Relaxed structures: Pnma NiSi(001) on Pm-3m Ca3BiN(110)

2 cells of NiSi(001) on 1 of Ca3BiN(110), with [100] along [001]; the film is strained by +3.6% and −4.5% in the plane and −0.3% along its normal. The learned potential PET-MAD placed the film on the substrate, for up to three pairs of terminations. DFT then relaxed up to 6 Å on each side of the interface, with the rest of the substrate held and the rest of the film rigid, and the same atoms of each slab alone.

The interface (7 Bi, 21 Ca, 7 N, 20 Ni and 20 Si atoms), relaxed in r2SCAN+rVV10:
75
Lattice="4.8769 0 0 0 6.897 0 0 0 50.4" pbc="T T F"
Ca 2.435 5.337 6.7
Ca 0.001 3.282 8.019
N 2.434 3.603 8.059
Bi 4.875 6.813 8.053
Ca 2.44 1.623 9.582
Ca 2.439 5.089 9.891
Ca 0.001 0.014 11.473
N 2.437 0.005 11.491
Bi 4.874 3.398 11.489
Ca 2.438 1.724 13.181
Ca 2.438 5.173 13.181
Bi 0 0 14.905
Ca 0 3.449 14.905
N 2.438 3.449 14.905
Ca 2.438 1.724 16.63
Ca 2.438 5.173 16.63
Ca 0 0 18.354
N 2.438 0 18.354
Bi 0 3.449 18.354
Ca 2.438 1.724 20.078
Ca 2.438 5.173 20.078
Bi 0 0 21.802
Ca 0 3.449 21.802
N 2.438 3.449 21.802
Ca 2.438 1.724 23.527
Ca 2.438 5.173 23.527
Ca 4.875 0.013 25.188
N 2.43 6.879 25.232
Bi 0.006 3.43 25.299
Ca 2.456 5.145 26.856
Ca 2.432 1.632 27.032
Bi 4.781 0.017 28.401
Ca 0.104 3.304 29.054
N 2.493 3.487 29.115
Ca 2.252 5.902 29.971
Si 2.758 3.07 30.811
Ni 4.274 1.33 31.761
Ni 4.289 4.61 31.894
Ni 1.881 1.469 32.262
Ni 1.877 4.463 32.44
Si 3.083 6.421 32.507
Si 0.611 6.427 32.673
Si 0.315 2.926 33.06
Si 3.433 1.332 34.032
Si 3.498 4.543 34.09
Ni 1.97 6.361 34.549
Ni 1.959 2.936 34.635
Ni 4.386 6.403 35.186
Ni 4.436 2.891 35.332
Si 1.065 1.171 35.808
Si 1.038 4.674 35.805
Si 2.799 2.92 36.825
Si 2.799 6.369 36.825
Ni 4.311 1.195 37.383
Ni 4.311 4.643 37.383
Ni 1.873 1.194 38.04
Ni 1.873 4.642 38.04
Si 0.36 2.919 38.598
Si 0.36 6.368 38.598
Si 3.5 1.196 39.593
Si 3.5 4.645 39.593
Ni 1.993 2.92 40.139
Ni 1.993 6.368 40.139
Ni 4.412 2.92 40.796
Ni 4.412 6.369 40.796
Si 1.031 1.196 41.278
Si 1.031 4.644 41.278
Si 2.782 2.921 42.409
Si 2.782 6.369 42.409
Ni 4.237 1.197 42.817
Ni 4.237 4.646 42.817
Ni 1.769 1.197 43.456
Ni 1.769 4.645 43.456
Si 0.35 2.92 43.764
Si 0.35 6.368 43.764

The slab of Pm-3m Ca3BiN(110) alone (7 Bi, 21 Ca and 7 N atoms), relaxed in r2SCAN+rVV10:
35
Lattice="4.8769 0 0 0 6.897 0 0 0 38.4" pbc="T T F"
Ca 2.435 5.337 7.544
Ca 0.001 3.282 8.863
N 2.434 3.603 8.902
Bi 4.875 6.813 8.896
Ca 2.44 1.623 10.426
Ca 2.439 5.089 10.734
Ca 0.001 0.014 12.317
N 2.437 0.005 12.334
Bi 4.874 3.398 12.332
Ca 2.438 1.724 14.025
Ca 2.438 5.173 14.025
Bi 0 0 15.749
Ca 0 3.449 15.749
N 2.438 3.449 15.749
Ca 2.438 1.724 17.473
Ca 2.438 5.173 17.473
Ca 0 0 19.198
N 2.438 0 19.198
Bi 0 3.449 19.198
Ca 2.438 1.724 20.922
Ca 2.438 5.173 20.922
Bi 0 0 22.646
Ca 0 3.449 22.646
N 2.438 3.449 22.646
Ca 2.438 1.724 24.37
Ca 2.438 5.173 24.37
Ca 0 0.013 26.083
N 2.438 0.001 26.088
Bi 4.876 3.396 26.093
Ca 2.437 5.087 27.67
Ca 2.437 1.618 27.973
Ca 4.876 3.3 29.522
N 2.436 3.613 29.496
Bi 4.875 6.807 29.521
Ca 2.436 5.347 30.853

The strained slab of Pnma NiSi(001) alone (20 Ni and 20 Si atoms), relaxed in r2SCAN+rVV10:
40
Lattice="4.8769 0 0 0 6.897 0 0 0 25.6" pbc="T T F"
Si 3.06 2.908 6.561
Si 2.649 6.356 6.998
Ni 4.231 1.086 7.137
Ni 4.231 4.73 7.137
Ni 1.827 1.372 7.696
Ni 1.827 4.444 7.696
Si 0.242 2.908 8.226
Si 0.44 6.356 8.202
Si 3.447 1.204 9.282
Si 3.447 4.612 9.282
Ni 1.933 2.908 9.843
Ni 1.983 6.357 9.816
Ni 4.394 2.908 10.495
Ni 4.411 6.356 10.47
Si 1.046 1.182 11.039
Si 1.046 4.634 11.039
Si 2.786 2.909 12.046
Si 2.786 6.357 12.046
Ni 4.298 1.183 12.604
Ni 4.298 4.632 12.604
Ni 1.861 1.182 13.261
Ni 1.861 4.631 13.261
Si 0.347 2.908 13.819
Si 0.347 6.356 13.819
Si 3.487 1.185 14.814
Si 3.487 4.633 14.814
Ni 1.98 2.908 15.36
Ni 1.98 6.357 15.36
Ni 4.399 2.909 16.017
Ni 4.399 6.357 16.017
Si 1.018 1.184 16.499
Si 1.018 4.633 16.499
Si 2.769 2.909 17.63
Si 2.769 6.358 17.63
Ni 4.224 1.185 18.038
Ni 4.224 4.634 18.038
Ni 1.756 1.185 18.677
Ni 1.756 4.634 18.677
Si 0.337 2.908 18.985
Si 0.337 6.357 18.985
